Relaxed structures from a DFT study of these cases:
- the etch reaction 1/2 In2O3(s) + 3 Hhfac(g) → In(hfac)3(g) + 1.5 H2O(g) of bulk In2O3 (Ia-3)
- a top In atom (originally bonded to 5 O) carrying 3 hfac (the surface has 3 H on its O atoms) on bare bixbyite In2O3(111)
- a top In atom (originally bonded to 5 O) carrying 2 hfac (the surface has 2 H on its O atoms) on bare bixbyite In2O3(111)
- the reaction In(hfac)2* + Hhfac(g) → In(hfac)3* + H* (on O) at a top In atom (originally bonded to 5 O) on bare bixbyite In2O3(111)
- the reaction In(hfac)3* + 3 H* (on O) → In vacancy holding 3 H + In(hfac)3(g) at a top In atom (originally bonded to 5 O) on bare bixbyite In2O3(111)
- the reaction In* + 3 Hhfac(g) → In vacancy holding 3 H + In(hfac)3(g) at a top In atom (originally bonded to 5 O) on bare bixbyite In2O3(111)

They can include metastable forms and reference structures, such as a clean host or a free molecule. Learned potentials proposed many of the starting structures, and made any amorphous part.

A slab (C15F18H6In48O78), relaxed in r2SCAN+rVV10 with the first 40 atoms held:
165
Lattice="14.3236 0 0 -7.1618 12.4046 0 0 0 27.5" pbc="T T F"
O -0.072 6.263 6
O 1.769 9.211 6
O -1.705 9.331 6
O 3.417 6.011 6.369
O -3.668 6.436 6.37
O 0.243 12.359 6.369
O 10.505 0.03 6.508
O 8.788 2.981 6.468
O 1.933 3.287 6.508
O 5.347 3.3 6.468
O 7.343 6.12 6.468
O 9.039 9.083 6.508
In -0.003 8.268 6.784
In 6.966 1.944 6.857
In 9.152 5.06 6.857
In 5.36 5.396 6.857
In -1.804 5.543 6.966
In 3.259 8.071 6.965
In -1.463 11.191 6.966
In 10.611 2.016 7.104
In 3.6 2.203 7.105
In 1.517 5.307 7.093
In 7.267 8.181 7.105
In -3.327 8.433 7.094
In 1.802 11.065 7.093
In 0.326 2.225 7.333
In -5.4 11.005 7.333
In 5.066 11.575 7.333
O 1.904 0.682 7.372
O 12.775 1.308 7.37
O 6.798 10.41 7.373
O 5.116 0.781 7.595
O 11.085 4.04 7.595
O 5.277 7.579 7.595
O -0.346 4.232 7.854
O 3.665 9.989 7.854
O -3.326 10.585 7.854
O 1.596 7.308 8.069
O -1.633 7.364 8.07
O 0.03 10.133 8.069
O 7.198 2.21 8.951
O 5.453 5.027 8.984
O 8.805 5.169 8.954
O 10.513 1.81 9.229
O 7.488 8.2 9.235
O 3.512 2.397 9.254
O 1.935 4.868 9.342
O -3.914 8.288 9.364
O 1.971 11.648 9.359
O 0.309 1.98 9.463
O -5.599 11.169 9.468
O 5.274 11.693 9.468
In 5.347 1.254 9.736
In 10.512 3.993 9.742
In 12.579 1.364 9.804
In 5.609 7.13 9.777
In 6.85 10.223 9.798
In 2.04 0.858 9.871
In 0.02 4.128 9.974
In 7.185 4.161 9.967
In -3.597 10.326 9.967
In 3.57 10.341 9.965
In 1.726 6.912 10.12
In -2.033 7.415 10.13
In 0.295 10.445 10.116
In 8.7 1.14 10.172
In 3.784 4.298 10.223
In 8.973 6.986 10.209
O -1.95 3.4 10.534
O -0.307 6.229 10.512
O 1.884 9.01 10.461
O -1.59 9.526 10.462
O 5.184 9.056 10.572
O -3.284 12.385 10.595
O 6.824 0.06 10.696
O 10.844 5.874 10.7
O 3.804 6.497 10.697
O 5.584 3.074 11.016
O 8.853 3.189 10.963
O 7.1 6.073 11.029
O 7.143 10.596 11.825
O 12.763 1.009 11.889
O 1.629 1.047 11.953
H 5.805 2.882 11.954
O 0.29 3.905 12.094
O -3.87 10.089 12.081
O 3.486 10.722 12.084
O 3.168 4.318 12.231
O 9.227 7.508 12.347
O 9.021 0.706 12.364
O 1.523 7.006 12.496
O -1.884 7.547 12.532
O 0.334 10.263 12.508
In 2.072 9.127 12.601
In -1.798 9.618 12.599
In -1.615 3.011 12.738
In -0.265 5.969 12.689
In 7.056 0.034 12.836
In 10.751 6.084 12.836
In 3.602 6.263 12.829
In 5.331 9.625 12.826
In -3.864 12.253 12.83
In 11.055 0.214 12.985
In 8.613 9.512 12.97
In 1.932 2.894 13.075
In 8.909 2.856 13.069
In 7.462 6.411 13.15
In 7.171 12.38 13.059
O -1.92 11.564 13.34
O 6.843 2.125 13.358
O 9.025 4.926 13.355
O -1.939 4.961 13.433
O 3.772 8.265 13.435
O 6.908 8.415 13.493
O 10.887 2.26 13.562
O 5.53 5.607 13.553
O 3.629 1.762 13.737
O -5.479 11.384 13.943
O 5.409 11.5 13.92
O 0.056 2.008 14.06
O 1.288 4.805 14.545
H 5.498 5.464 14.509
In 5.306 2.342 14.812
H -0.022 1.981 15.02
F -0.406 6.779 15.231
F -3.901 7.26 15.164
F -1.556 9.495 15.329
O 4.039 4.197 15.391
O 7.753 6.414 15.409
F 0.347 10.548 15.394
O 6.239 0.398 15.524
O 6.866 3.649 15.742
C 1.293 5.2 15.741
F 8.727 1.471 16.021
C -0.853 10.471 15.977
C -1.586 11.828 15.963
C 8.662 5.959 16.122
C -0.027 5.869 16.178
F -0.999 4.96 16.275
C 7.909 3.634 16.449
C 9.819 6.957 16.373
C 3.595 4.665 16.468
C -2.862 11.828 16.517
O 4.04 1.787 16.568
F 1.357 1.246 16.655
C 8.781 4.691 16.699
C 2.298 5.135 16.699
C 3.631 0.619 16.772
H -3.324 10.892 16.792
F 9.369 8.115 16.851
C 8.321 2.273 17.038
F 5.524 5.78 17.206
F -3.538 6.515 17.173
F -0.677 10.035 17.226
H 9.64 4.493 17.319
F 0.045 6.531 17.331
C 2.238 0.565 17.42
C 4.608 4.887 17.62
F -5.389 11.731 17.577
F 7.297 1.68 17.655
H 2.082 5.548 17.671
F 9.333 2.344 17.907
F 5.247 3.767 17.964
F 2.262 1.161 18.62
F 4.035 5.377 18.728

A slab (C15F18H6In48O78), relaxed in r2SCAN+rVV10 with the first 40 atoms held:
165
Lattice="14.3236 0 0 -7.1618 12.4046 0 0 0 27.5" pbc="T T F"
O -0.072 6.263 6
O 1.769 9.211 6
O -1.705 9.331 6
O 3.417 6.011 6.369
O -3.668 6.436 6.37
O 0.243 12.359 6.369
O 10.505 0.03 6.508
O 8.788 2.981 6.468
O 1.933 3.287 6.508
O 5.347 3.3 6.468
O 7.343 6.12 6.468
O 9.039 9.083 6.508
In -0.003 8.268 6.784
In 6.966 1.944 6.857
In 9.152 5.06 6.857
In 5.36 5.396 6.857
In -1.804 5.543 6.966
In 3.259 8.071 6.965
In -1.463 11.191 6.966
In 10.611 2.016 7.104
In 3.6 2.203 7.105
In 1.517 5.307 7.093
In 7.267 8.181 7.105
In -3.327 8.433 7.094
In 1.802 11.065 7.093
In 0.326 2.225 7.333
In -5.4 11.005 7.333
In 5.066 11.575 7.333
O 1.904 0.682 7.372
O 12.775 1.308 7.37
O 6.798 10.41 7.373
O 5.116 0.781 7.595
O 11.085 4.04 7.595
O 5.277 7.579 7.595
O -0.346 4.232 7.854
O 3.665 9.989 7.854
O -3.326 10.585 7.854
O 1.596 7.308 8.069
O -1.633 7.364 8.07
O 0.03 10.133 8.069
O 7.224 2.199 8.936
O 8.813 5.188 8.95
O 5.456 5.026 8.977
O 10.526 1.804 9.226
O 7.479 8.195 9.239
O 3.507 2.399 9.252
O 1.937 4.871 9.338
O 1.969 11.656 9.347
O -3.919 8.297 9.389
O 0.312 1.984 9.462
O -5.604 11.159 9.476
O 5.285 11.682 9.476
In 5.349 1.257 9.726
In 10.522 4.011 9.744
In 12.583 1.366 9.801
In 5.607 7.115 9.772
In 6.855 10.211 9.796
In 2.042 0.853 9.864
In 7.196 4.161 9.934
In 3.554 10.344 9.948
In 0.019 4.139 9.974
In -3.581 10.333 9.972
In 1.736 6.907 10.133
In -2.026 7.426 10.142
In 0.297 10.456 10.116
In 8.709 1.146 10.166
In 3.784 4.294 10.231
In 8.962 6.994 10.237
O -1.95 3.404 10.533
O -0.311 6.235 10.526
O 1.877 9.019 10.453
O -1.576 9.539 10.476
O 5.171 9.055 10.568
O -3.278 12.383 10.58
O 6.828 0.065 10.696
O 10.821 5.904 10.729
O 3.82 6.491 10.698
O 8.877 3.2 10.936
O 5.618 3.061 10.971
O 7.116 6.073 11.034
H 6.044 2.767 11.831
O 1.59 0.966 11.936
O 12.766 0.987 11.878
O 7.15 10.449 11.87
O 0.278 3.903 12.085
O -3.828 10.101 12.092
O 3.447 10.728 12.067
O 3.102 4.329 12.215
O 9.022 0.705 12.366
O 9.109 7.502 12.431
O 1.558 7.007 12.46
O -1.894 7.581 12.536
In 2.061 9.095 12.597
In -1.759 9.657 12.622
O 0.347 10.28 12.559
In -1.608 3.019 12.742
In -0.247 5.979 12.722
In 5.257 9.662 12.739
In 7.031 0.101 12.839
In -3.827 12.3 12.838
In 10.755 6.135 12.865
In 3.687 6.218 12.857
In 11.053 0.218 12.974
In 8.96 2.848 13.041
In 1.886 2.856 13.043
In 8.688 9.491 12.99
O 6.874 2.252 13.147
In 7.165 12.35 13.051
In 7.387 6.145 13.201
O 3.724 1.907 13.412
O 9.089 4.901 13.352
O -1.951 4.978 13.416
O 3.808 8.249 13.415
O -1.906 11.606 13.389
O 5.513 5.256 13.453
O 10.918 2.249 13.554
O 6.778 8.36 13.623
O -5.476 11.357 13.936
O 5.402 11.467 13.89
O 0.048 2.001 14.015
In 5.223 3.205 14.139
O 0.985 5.1 14.523
H 6.672 8.291 14.582
H 0.126 1.98 14.98
O 3.605 4.348 15.207
F -0.592 7.164 15.19
F -3.533 7.438 15.212
O 8.012 6.84 15.269
F 0.007 12.008 15.421
O 7.106 4.123 15.474
O 5.457 1.599 15.633
F 8.672 1.847 15.596
C 1.012 5.509 15.715
O 2.236 1.939 15.896
C 4.981 0.484 15.966
F -1.484 10.548 16.028
C 8.867 6.369 16.063
C 8.104 4.052 16.21
C -0.244 6.274 16.166
C -1.088 11.816 16.224
C 3.695 0.054 16.262
F 0.135 0.318 16.308
C 2.485 0.791 16.275
C 3.261 4.774 16.335
F -1.273 5.442 16.334
C 10.001 7.364 16.354
C 8.968 5.096 16.592
C 2.029 5.352 16.649
F -4.777 8.598 16.556
H -3.552 11.428 16.574
C 8.501 2.641 16.697
C 1.293 0.06 16.954
F -5.752 11.136 17.041
H 9.798 4.872 17.242
F 5.233 5.729 17.185
F -0.082 6.973 17.287
F 9.651 2.604 17.374
C 4.333 4.761 17.441
F -3.516 7.033 17.353
F 7.56 2.091 17.454
F 4.978 3.595 17.472
F -0.637 11.896 17.48
H 1.876 5.729 17.647
F 1.152 0.536 18.206
F 3.825 4.988 18.658

A slab (C15F18H6In48O78), relaxed in r2SCAN+rVV10 with the first 40 atoms held:
165
Lattice="14.3236 0 0 -7.1618 12.4046 0 0 0 27.5" pbc="T T F"
O -0.072 6.263 6
O 1.769 9.211 6
O -1.705 9.331 6
O 3.417 6.011 6.369
O -3.668 6.436 6.37
O 0.243 12.359 6.369
O 10.505 0.03 6.508
O 8.788 2.981 6.468
O 1.933 3.287 6.508
O 5.347 3.3 6.468
O 7.343 6.12 6.468
O 9.039 9.083 6.508
In -0.003 8.268 6.784
In 6.966 1.944 6.857
In 9.152 5.06 6.857
In 5.36 5.396 6.857
In -1.804 5.543 6.966
In 3.259 8.071 6.965
In -1.463 11.191 6.966
In 10.611 2.016 7.104
In 3.6 2.203 7.105
In 1.517 5.307 7.093
In 7.267 8.181 7.105
In -3.327 8.433 7.094
In 1.802 11.065 7.093
In 0.326 2.225 7.333
In -5.4 11.005 7.333
In 5.066 11.575 7.333
O 1.904 0.682 7.372
O 12.775 1.308 7.37
O 6.798 10.41 7.373
O 5.116 0.781 7.595
O 11.085 4.04 7.595
O 5.277 7.579 7.595
O -0.346 4.232 7.854
O 3.665 9.989 7.854
O -3.326 10.585 7.854
O 1.596 7.308 8.069
O -1.633 7.364 8.07
O 0.03 10.133 8.069
O 7.224 2.199 8.936
O 8.813 5.188 8.95
O 5.456 5.026 8.976
O 10.526 1.805 9.226
O 7.479 8.195 9.239
O 3.507 2.399 9.252
O 1.936 4.871 9.337
O 1.969 11.656 9.347
O -3.919 8.296 9.389
O 0.312 1.984 9.462
O -5.604 11.159 9.476
O 5.285 11.682 9.476
In 5.349 1.257 9.726
In 10.522 4.011 9.744
In 12.583 1.366 9.801
In 5.606 7.116 9.772
In 6.855 10.211 9.796
In 2.043 0.853 9.863
In 7.196 4.16 9.933
In 3.554 10.345 9.949
In 0.019 4.14 9.974
In -3.58 10.332 9.972
In 1.736 6.907 10.133
In -2.027 7.426 10.142
In 0.297 10.456 10.116
In 8.709 1.146 10.166
In 3.784 4.295 10.231
In 8.962 6.994 10.237
O -1.951 3.404 10.533
O -0.311 6.234 10.526
O 1.878 9.02 10.452
O -1.575 9.538 10.476
O 5.172 9.055 10.568
O -3.278 12.383 10.579
O 6.828 0.065 10.697
O 10.821 5.904 10.731
O 3.821 6.491 10.698
O 8.877 3.201 10.936
O 5.616 3.062 10.97
O 7.115 6.072 11.034
H 6.04 2.771 11.832
O 1.59 0.964 11.935
O 12.767 0.988 11.88
O 7.15 10.449 11.87
O 0.277 3.903 12.086
O -3.828 10.1 12.091
O 3.448 10.728 12.068
O 3.099 4.33 12.212
O 9.023 0.705 12.367
O 9.108 7.501 12.432
O 1.558 7.008 12.457
O -1.894 7.58 12.537
In 2.061 9.095 12.597
In -1.759 9.656 12.622
O 0.348 10.279 12.559
In -1.609 3.02 12.743
In -0.248 5.981 12.722
In 5.257 9.662 12.74
In 7.031 0.102 12.84
In -3.827 12.299 12.838
In 10.753 6.134 12.866
In 3.686 6.216 12.858
In 11.054 0.218 12.976
In 8.96 2.848 13.041
In 1.886 2.853 13.037
In 8.688 9.491 12.989
O 6.875 2.253 13.149
In 7.166 12.349 13.053
In 7.385 6.144 13.2
O 3.723 1.907 13.413
O 9.087 4.901 13.356
O -1.951 4.978 13.418
O 3.808 8.248 13.414
O -1.905 11.606 13.387
O 5.512 5.251 13.453
O 10.918 2.249 13.556
O 6.78 8.36 13.623
O -5.475 11.357 13.936
O 5.403 11.467 13.891
O 0.053 2 14.017
In 5.223 3.201 14.148
O 0.984 5.115 14.519
H 6.675 8.291 14.583
H 0.131 1.978 14.982
O 3.601 4.348 15.208
F -0.592 7.175 15.19
F -3.547 7.425 15.214
O 7.993 6.828 15.275
F 0.016 11.983 15.414
O 7.086 4.114 15.488
O 5.471 1.574 15.619
F 8.665 1.84 15.606
C 1.008 5.515 15.715
O 2.256 1.933 15.91
C 4.992 0.464 15.962
F -1.48 10.526 16.018
C 8.851 6.359 16.067
C 8.088 4.042 16.221
C -0.245 6.286 16.167
C -1.08 11.792 16.218
C 3.706 0.04 16.267
F 0.146 0.317 16.311
C 2.499 0.782 16.283
C 3.246 4.751 16.341
F -1.277 5.46 16.34
C 9.984 7.355 16.355
F -4.794 8.59 16.55
C 8.952 5.088 16.598
H -3.544 11.415 16.582
C 8.487 2.631 16.707
C 2.017 5.338 16.652
C 1.303 0.054 16.959
F -5.747 11.129 17.045
H 9.784 4.864 17.247
F 5.197 5.687 17.26
F -0.075 6.988 17.286
F 9.634 2.598 17.39
F -3.534 7.03 17.356
F 7.544 2.078 17.459
F 4.954 3.542 17.459
C 4.3 4.702 17.463
F -0.628 11.868 17.473
H 1.859 5.701 17.655
F 1.161 0.529 18.212
F 3.77 4.878 18.679

A slab (C15F18H6In48O78), relaxed in r2SCAN+rVV10 with the first 40 atoms held:
165
Lattice="14.3236 0 0 -7.1618 12.4046 0 0 0 27.5" pbc="T T F"
O -0.072 6.263 6
O 1.769 9.211 6
O -1.705 9.331 6
O 3.417 6.011 6.369
O -3.668 6.436 6.37
O 0.243 12.359 6.369
O 10.505 0.03 6.508
O 8.788 2.981 6.468
O 1.933 3.287 6.508
O 5.347 3.3 6.468
O 7.343 6.12 6.468
O 9.039 9.083 6.508
In -0.003 8.268 6.784
In 6.966 1.944 6.857
In 9.152 5.06 6.857
In 5.36 5.396 6.857
In -1.804 5.543 6.966
In 3.259 8.071 6.965
In -1.463 11.191 6.966
In 10.611 2.016 7.104
In 3.6 2.203 7.105
In 1.517 5.307 7.093
In 7.267 8.181 7.105
In -3.327 8.433 7.094
In 1.802 11.065 7.093
In 0.326 2.225 7.333
In -5.4 11.005 7.333
In 5.066 11.575 7.333
O 1.904 0.682 7.372
O 12.775 1.308 7.37
O 6.798 10.41 7.373
O 5.116 0.781 7.595
O 11.085 4.04 7.595
O 5.277 7.579 7.595
O -0.346 4.232 7.854
O 3.665 9.989 7.854
O -3.326 10.585 7.854
O 1.596 7.308 8.069
O -1.633 7.364 8.07
O 0.03 10.133 8.069
O 7.216 2.203 8.95
O 5.451 5.031 8.98
O 8.805 5.161 8.952
O 10.508 1.814 9.236
O 7.487 8.202 9.232
O 3.503 2.395 9.25
O 1.938 4.873 9.347
O -3.909 8.29 9.364
O 1.976 11.654 9.359
O 0.312 1.983 9.461
O -5.6 11.164 9.474
O 5.282 11.688 9.467
In 5.347 1.257 9.734
In 12.581 1.362 9.803
In 10.503 3.98 9.753
In 5.594 7.133 9.763
In 6.85 10.218 9.807
In 2.04 0.856 9.868
In 0.022 4.135 9.967
In 7.179 4.147 9.959
In -3.591 10.331 9.97
In 3.575 10.351 9.97
In 1.726 6.919 10.12
In -2.032 7.416 10.134
In 0.299 10.446 10.112
In 8.703 1.144 10.194
In 3.787 4.293 10.231
In 8.979 6.984 10.18
O -1.942 3.404 10.516
O -0.31 6.236 10.52
O 1.893 9.016 10.456
O -1.59 9.524 10.467
O 5.186 9.051 10.585
O -3.284 12.386 10.602
O 6.814 0.047 10.68
O 10.835 5.87 10.705
O 3.803 6.493 10.701
O 5.573 3.074 10.992
O 8.839 3.216 11.006
O 7.103 6.082 10.997
O 7.144 10.544 11.849
O 1.619 1.03 11.947
O 12.783 0.989 11.876
H 5.86 2.81 11.917
O 0.291 3.914 12.086
O -3.862 10.092 12.089
O 3.494 10.732 12.092
O 3.166 4.315 12.243
O 9.233 7.508 12.345
O 9.003 0.709 12.353
O 1.521 7.031 12.482
O 0.331 10.261 12.498
O -1.9 7.552 12.552
In 2.083 9.146 12.597
In -1.788 9.625 12.606
In -1.601 3.015 12.709
In -0.262 5.982 12.702
In 7.048 0.035 12.822
In 10.736 6.055 12.834
In 3.575 6.267 12.832
In -3.861 12.25 12.836
In 5.343 9.614 12.854
In 11.046 0.236 12.997
In 8.629 9.505 12.99
In 8.844 2.843 13.14
In 1.913 2.886 13.058
In 7.446 6.409 13.067
In 7.167 12.372 13.056
O 6.696 2.131 13.184
O 10.905 2.307 13.446
O -1.939 4.969 13.43
O 3.779 8.268 13.436
O -1.914 11.563 13.39
O 8.971 4.968 13.458
O 5.526 5.635 13.526
O 6.943 8.379 13.594
O 3.579 1.756 13.752
O -5.479 11.379 13.948
O 5.41 11.498 13.918
O 0.056 2.012 14.056
O 1.259 4.91 14.493
H 5.485 5.37 14.454
In 5.292 2.378 14.737
H -0.035 1.991 15.016
O 8.823 1.737 15.131
F -0.429 6.839 15.221
F 0.505 10.779 15.343
O 6.887 3.851 15.391
O 4.009 4.201 15.404
F -1.32 9.6 15.44
O 6.308 0.559 15.58
C 1.236 5.222 15.717
C -0.652 10.641 16.005
C -1.473 11.946 15.993
C 9.282 2.294 16.148
F 10.799 0.462 16.202
C 7.758 4.207 16.227
C -0.056 5.93 16.169
F 8.608 6.431 16.199
F -1.054 5.056 16.302
F 6.465 6.208 16.361
O 4.031 1.803 16.535
C 3.466 4.467 16.502
C -2.757 11.869 16.52
C 3.667 0.623 16.749
F 1.384 1.223 16.653
F 11.581 2.41 16.746
C 8.852 3.501 16.714
C 2.184 4.996 16.702
C 7.63 5.662 16.733
C 10.498 1.612 16.81
H -3.172 10.907 16.782
F 0.067 6.604 17.312
F -0.365 10.275 17.257
C 2.267 0.502 17.373
F -5.337 11.651 17.431
H 9.436 3.939 17.512
F 5.449 3.759 17.683
H 1.928 5.287 17.71
C 4.259 4.344 17.831
F 10.267 1.35 18.106
F 7.732 5.751 18.061
F 4.475 5.579 18.324
F 2.271 1.003 18.616
F 3.568 3.662 18.75

A slab (C15F18H6In48O78), relaxed in r2SCAN+rVV10 with the first 40 atoms held:
165
Lattice="14.3236 0 0 -7.1618 12.4046 0 0 0 27.5" pbc="T T F"
O -0.072 6.263 6
O 1.769 9.211 6
O -1.705 9.331 6
O 3.417 6.011 6.369
O -3.668 6.436 6.37
O 0.243 12.359 6.369
O 10.505 0.03 6.508
O 8.788 2.981 6.468
O 1.933 3.287 6.508
O 5.347 3.3 6.468
O 7.343 6.12 6.468
O 9.039 9.083 6.508
In -0.003 8.268 6.784
In 6.966 1.944 6.857
In 9.152 5.06 6.857
In 5.36 5.396 6.857
In -1.804 5.543 6.966
In 3.259 8.071 6.965
In -1.463 11.191 6.966
In 10.611 2.016 7.104
In 3.6 2.203 7.105
In 1.517 5.307 7.093
In 7.267 8.181 7.105
In -3.327 8.433 7.094
In 1.802 11.065 7.093
In 0.326 2.225 7.333
In -5.4 11.005 7.333
In 5.066 11.575 7.333
O 1.904 0.682 7.372
O 12.775 1.308 7.37
O 6.798 10.41 7.373
O 5.116 0.781 7.595
O 11.085 4.04 7.595
O 5.277 7.579 7.595
O -0.346 4.232 7.854
O 3.665 9.989 7.854
O -3.326 10.585 7.854
O 1.596 7.308 8.069
O -1.633 7.364 8.07
O 0.03 10.133 8.069
O 7.219 2.201 8.939
O 8.806 5.187 8.942
O 5.442 5.022 8.98
O 10.522 1.805 9.224
O 7.482 8.206 9.236
O 3.513 2.393 9.256
O 1.938 4.859 9.369
O -3.929 8.287 9.356
O 1.964 11.642 9.359
O 0.311 1.987 9.473
O -5.605 11.182 9.471
O 5.27 11.69 9.47
In 5.361 1.241 9.725
In 10.515 4.01 9.729
In 12.575 1.361 9.799
In 5.611 7.121 9.788
In 6.843 10.219 9.795
In 2.043 0.868 9.866
In 7.189 4.166 9.942
In 0.005 4.148 9.963
In -3.613 10.317 9.962
In 3.555 10.334 9.968
In 1.743 6.905 10.131
In -2.041 7.434 10.127
In 0.291 10.448 10.132
In 8.707 1.141 10.169
In 3.794 4.282 10.243
In 8.959 6.988 10.224
O -1.952 3.404 10.525
O -0.306 6.25 10.507
O 1.885 8.99 10.472
O -1.613 9.546 10.451
O 5.17 9.053 10.561
O -3.291 12.383 10.597
O 6.825 0.074 10.724
O 10.847 5.888 10.7
O 3.815 6.459 10.726
O 8.876 3.214 10.924
O 5.604 3.041 10.984
O 7.103 6.063 11.022
H 6.032 2.772 11.85
O 7.146 10.592 11.822
O 12.772 1.014 11.886
O 1.686 1.081 11.987
O 0.256 3.944 12.088
O -3.882 10.077 12.085
O 3.46 10.709 12.093
O 9.041 0.748 12.328
O 3.23 4.239 12.297
O 9.195 7.507 12.351
O 1.545 6.953 12.537
O -1.887 7.584 12.52
O 0.315 10.253 12.453
In 2.049 9.095 12.626
In -1.789 9.666 12.597
In -1.641 3.032 12.716
In -0.299 6.021 12.681
In 10.733 6.129 12.838
In 5.299 9.621 12.804
In -3.871 12.203 12.782
In 7.072 0.083 12.89
In 3.706 6.226 12.868
In 11.04 0.206 12.985
In 8.979 2.885 13.022
In 8.581 9.47 12.983
In 7.157 12.368 13.045
In 1.828 2.952 13.069
O 6.876 2.286 13.17
In 7.388 6.339 13.202
O 9.037 4.938 13.344
O -1.959 4.986 13.411
O 3.776 8.238 13.426
O 6.837 8.365 13.412
O -1.947 11.628 13.371
O 5.541 5.345 13.535
O 10.919 2.257 13.575
O 3.633 1.9 13.874
O -5.484 11.383 13.923
O 5.402 11.494 13.909
O 0.049 1.996 14.062
In 5.503 3.38 14.278
O 1.191 4.679 14.663
H 3.524 1.661 14.805
O 0.626 11.944 14.897
H -0.086 2.02 15.017
F -3.383 7.555 15.14
F -0.691 9.152 15.112
O 8.253 6.945 15.249
F 1.447 9.488 15.316
F -0.625 6.548 15.432
O 3.836 4.13 15.465
O 7.187 4.218 15.568
O 5.718 1.536 15.692
F 8.722 1.92 15.751
C 0.252 9.813 15.848
C -0.039 11.325 15.762
C 1.165 5.071 15.859
C 9.067 6.442 16.044
C 8.211 4.147 16.289
F -1.111 4.604 16.284
C -0.213 5.596 16.301
C -4.065 7.38 16.329
C 5.438 0.595 16.454
C 3.484 4.688 16.531
C 9.102 5.169 16.614
C -1.074 11.761 16.578
F -4.46 8.591 16.711
C 8.579 2.746 16.814
C 2.187 5.117 16.806
F 3.341 1.658 16.859
F 0.206 9.308 17.077
F 5.361 5.954 17.163
F -3.176 6.926 17.212
H 9.93 4.929 17.261
H -1.487 11.052 17.28
C 4.223 0.782 17.397
F 9.725 2.706 17.5
F -0.225 6.143 17.518
F 7.624 2.239 17.601
C 4.576 4.954 17.581
F -3.603 12.049 17.622
F 5.337 3.866 17.75
H 1.975 5.541 17.773
F 4.609 1.275 18.579
F 4.071 5.292 18.774
